Relaxed crystal structures

Rb2CoI4 (P21/m), relaxed in PBE:
{"group": "P2_1/m", "cell": {"a": 7.971, "b": 8.263, "c": 10.414, "beta": 108.71}, "sites": [["Rb", "2e", 0.2112, 0.25, 0.0442], ["Rb", "2e", 0.2829, 0.25, 0.5772], ["Co", "2e", 0.7954, 0.25, 0.2094], ["I", "2e", 0.5904, 0.25, 0.3588], ["I", "2e", 0.6312, 0.25, 0.9506], ["I", "4f", 0.0039, 0.4984, 0.2692]]}

Cs2MnI4 (P21/m), relaxed in PBE:
{"group": "P2_1/m", "cell": {"a": 8.21, "b": 8.488, "c": 11.041, "beta": 109.16}, "sites": [["Cs", "2e", 0.204, 0.25, 0.0399], ["Cs", "2e", 0.2944, 0.25, 0.5822], ["Mn", "2e", 0.8016, 0.25, 0.2142], ["I", "2e", 0.589, 0.25, 0.3553], ["I", "2e", 0.642, 0.25, 0.9576], ["I", "4f", 0.0135, 0.5013, 0.2756]]}

Cs2MnCl4 (P21/m), relaxed in PBE:
{"group": "P2_1/m", "cell": {"a": 7.526, "b": 7.594, "c": 9.911, "beta": 109.06}, "sites": [["Cs", "2e", 0.2005, 0.25, 0.0381], ["Cs", "2e", 0.2995, 0.25, 0.5781], ["Mn", "2e", 0.7885, 0.25, 0.214], ["Cl", "2e", 0.5835, 0.25, 0.3488], ["Cl", "2e", 0.6381, 0.25, 0.9648], ["Cl", "4f", -0.0076, 0.4934, 0.2723]]}

Cs2FeO4 (P21/m), relaxed in PBE:
{"group": "P2_1/m", "cell": {"a": 6.629, "b": 6.228, "c": 8.907, "beta": 101.4}, "sites": [["Cs", "2e", 0.2256, 0.25, 0.0245], ["Cs", "2e", 0.2651, 0.25, 0.5251], ["Fe", "2e", 0.7828, 0.25, 0.2257], ["O", "2e", 0.593, 0.25, 0.3224], ["O", "2e", 0.6898, 0.25, 0.039], ["O", "4f", 0.9299, 0.4653, 0.2696]]}

Ba2CrO4 (P21/m), relaxed in PBE:
{"group": "P2_1/m", "cell": {"a": 6.05, "b": 5.958, "c": 7.599, "beta": 108.25}, "sites": [["Ba", "2e", 0.1971, 0.25, 0.0278], ["Ba", "2e", 0.2811, 0.25, 0.558], ["Cr", "2e", 0.7568, 0.25, 0.2084], ["O", "2e", 0.5582, 0.25, 0.3392], ["O", "2e", 0.6218, 0.25, 0.9659], ["O", "4f", 0.9543, 0.4808, 0.2662]]}

CrF3·H2O (Cmcm), relaxed in PBE:
{"group": "Cmcm", "cell": {"a": 5.079, "b": 10.166, "c": 6.048}, "sites": [["Cr", "4c", 0, 0.0011, 0.25], ["O", "4c", 0, 0.8036, 0.25], ["H", "8g", 0.1624, 0.7505, 0.25], ["F", "4c", 0, 0.1855, 0.25], ["F", "8e", 0.2419, 0, 0]]}

Cs2CrI4 (P21/m), relaxed in PBE:
{"group": "P2_1/m", "cell": {"a": 7.74, "b": 8.905, "c": 11.387, "beta": 111.52}, "sites": [["Cs", "2e", 0.2153, 0.25, 0.0535], ["Cs", "2e", 0.267, 0.25, 0.5628], ["Cr", "2e", 0.7941, 0.25, 0.2067], ["I", "2e", 0.6418, 0.25, 0.3847], ["I", "2e", 0.6646, 0.25, 0.9529], ["I", "4f", 0.9817, 0.5111, 0.2572]]}

Cs2MnF4 (P21/m), relaxed in PBE:
{"group": "P2_1/m", "cell": {"a": 6.767, "b": 6.973, "c": 8.288, "beta": 110.4}, "sites": [["Cs", "2e", 0.169, 0.25, 0.0241], ["Cs", "2e", 0.2949, 0.25, 0.5715], ["Mn", "2e", 0.7427, 0.25, 0.2059], ["F", "2e", 0.5505, 0.25, 0.339], ["F", "2e", 0.5905, 0.25, 0.9531], ["F", "4f", 0.946, 0.4686, 0.2592]]}

Rb2MnCl4 (P21/m), relaxed in PBE:
{"group": "P2_1/m", "cell": {"a": 7.416, "b": 7.43, "c": 9.259, "beta": 108.67}, "sites": [["Rb", "2e", 0.2043, 0.25, 0.0459], ["Rb", "2e", 0.2819, 0.25, 0.5715], ["Mn", "2e", 0.7708, 0.25, 0.2044], ["Cl", "2e", 0.5744, 0.25, 0.3586], ["Cl", "2e", 0.6045, 0.25, 0.9421], ["Cl", "4f", -0.0162, 0.4947, 0.2626]]}
